Relaxed surfaces of PbO22P6Sb2 (R-3)

Miller indices refer to the conventional cell with roughly a = 4.9 Å, c = 57.7 Å. A slab's termination, or an adsorbate's site, needn't be the most stable one. Unless it was free, the lattice is the bulk crystal's, which may come from another functional.

A (0001) slab (22 O, 6 P, 1 Pb and 2 Sb atoms), relaxed in r2SCAN+rVV10 with the first 19 atoms held:
31
Lattice="4.917 0 0 -2.4585 4.2582 0 0 0 33.5906" pbc="T T F"
O -0.939 1.707 11.565
O 1.449 2.592 11.565
O -0.511 4.218 11.565
P 0 2.839 11.955
O 0 2.839 13.519
P 0 2.839 15.085
O 0.703 1.556 15.507
O -1.462 2.871 15.507
O 0.759 4.089 15.507
Pb 0 0 16.795
O 1.699 0.169 18.084
O 3.921 1.387 18.084
O 1.756 2.702 18.084
P 2.458 1.419 18.506
O 2.458 1.419 20.072
P 2.458 1.419 21.636
O 2.969 0.041 22.026
O 1.009 1.666 22.026
O 3.397 2.551 22.026
O 0 0 7.168
P 0 0 8.608
O 3.484 0.115 9.298
O 0.816 1.184 9.298
O 3.076 2.96 9.298
Sb 2.458 1.419 10.263
Sb 0 2.839 23.328
O -0.617 1.298 24.292
O 1.643 3.074 24.292
O -1.025 4.144 24.292
P 0 0 24.982
O 0 0 26.423

A (0001) slab (44 O, 12 P, 2 Pb and 4 Sb atoms), relaxed in r2SCAN+rVV10 with the first 32 atoms held:
62
Lattice="4.917 0 0 -2.4585 4.2582 0 0 0 52.9049" pbc="T T F"
Pb 0 0 16.795
O 1.699 0.169 18.084
O 3.921 1.387 18.084
O 1.756 2.702 18.084
P 2.458 1.419 18.506
O 2.458 1.419 20.072
P 2.458 1.419 21.636
O 2.969 0.041 22.026
O 1.009 1.666 22.026
O 3.397 2.551 22.026
Sb 0 2.839 23.33
O -0.641 1.278 24.251
O 1.672 3.064 24.251
O -1.031 4.174 24.251
P 0 0 24.935
O 0 0 26.381
O 0 2.839 26.524
P 0 2.839 27.97
O 0.641 1.56 28.654
O -1.428 2.923 28.654
O 0.787 4.033 28.654
Sb 0 0 29.575
O 1.52 0.288 30.879
O 3.908 1.173 30.879
O 1.948 2.798 30.879
P 2.458 1.419 31.269
O 2.458 1.419 32.833
P 2.458 1.419 34.399
O 3.161 0.137 34.821
O 0.996 1.452 34.821
O 3.218 2.669 34.821
Pb 0 2.839 36.11
O 0 0 7.166
P 0 0 8.607
O 3.483 0.115 9.296
O 0.816 1.184 9.296
O 3.076 2.959 9.296
Sb 2.458 1.419 10.262
O -0.931 1.703 11.56
O 1.45 2.6 11.56
O -0.518 4.214 11.56
P 0 2.839 11.953
O 0 2.839 13.517
P 0 2.839 15.084
O 0.702 1.556 15.506
O -1.462 2.872 15.506
O 0.76 4.089 15.506
O -0.702 1.283 37.399
O 1.699 3.009 37.399
O -0.996 4.225 37.399
P 0 0 37.821
O 0 0 39.388
P 0 0 40.952
O 3.467 0.239 41.345
O 0.931 1.136 41.345
O 2.977 2.883 41.345
Sb 2.458 1.419 42.643
O -0.816 1.655 43.609
O 1.434 2.724 43.609
O -0.617 4.138 43.609
P 0 2.839 44.298
O 0 2.839 45.738
